Computed properties of LaZrScSi (Amm2)

This crystal was built from LaZr2Sn (Cmcm; itself a constructed crystal) by replacing Sn by Si, then making a 1 + 1 superlattice of Zr and Sc (001) planes (on the ordered crystal's own axes).

r2SCAN: meta-GGA DFT (our DFT code), gave the structure
HSE06: hybrid DFT (our DFT code), at the r2SCAN geometry
PBEsol: plane-wave DFT (our DFT code), relaxed for itself
PET-MAD-S 1.6: machine-learned potential, relaxed for itself

Computing times, on virtual CPUs of a shared Intel Xeon server
Method | k-points | One run
r2SCAN (our DFT code) | 9×9×9 | 3.2 min on 4 CPUs
r2SCAN (VASP) | 9×9×9 | not given
PBEsol (our DFT code) | 9×9×9 | 3.2 min on 2 CPUs
r2SCAN+D3(BJ) (our DFT code) | 9×9×9 | 7.1 min on 1 CPU
HSE06 (our DFT code) | 9×9×9 | 3.3 min on 16 CPUs
HISS (our DFT code) | 9×9×9 | 3.9 min on 16 CPUs
PET-MAD-S 1.6 | n/a | under 1 s on 1 CPU
One run is the wall time to compute the 8-atom cell from scratch, at fixed geometry with those k-points, plus any analysis of its bands, orbitals and charges, which differs between methods.

HSE06 tends to make a metal's bands too wide and its moments too large, so a GGA is often nearer to measurement. The density of states is a broadened average over interpolated bands, and can be 20% or more from the value at the Fermi level itself.

The crystal is orthorhombic (Amm2). Its primitive cell in POSCAR format:
LaZrScSi
1.0
0 0 -4.4185
0.8741 -4.3074 0
-10.5162 0.1083 0
Sc Zr Si La
2 2 2 2
Direct
0.75 0.561 0.122
0.75 0.9421 0.8842
0.25 0.4432 0.8865
0.25 0.0522 0.1045
0.75 0.3515 0.7029
0.25 0.6495 0.2991
0.75 0.1938 0.3876
0.25 0.8066 0.6132

At 0 K, PET-MAD-S 1.6 finds no imaginary vibration in a supercell of 32 atoms.

Property | r2SCAN | HSE06 | PBEsol | PET-MAD-S 1.6
Formation energy (eV/atom) | −0.462 | n/a | −0.435 | −0.472
Volume per atom (Å³) | 24.97 | n/a | 23.74 | 24.85
Bulk modulus (GPa) | n/a | n/a | n/a | 61
Density of states within 0.4 eV of E_F (states/eV per atom) | 1.13 | 0.89 | 1.20 | n/a

It has no band gap in r2SCAN, and the states at the Fermi level are mainly La d and Zr d. It has none in HSE06 or HISS either.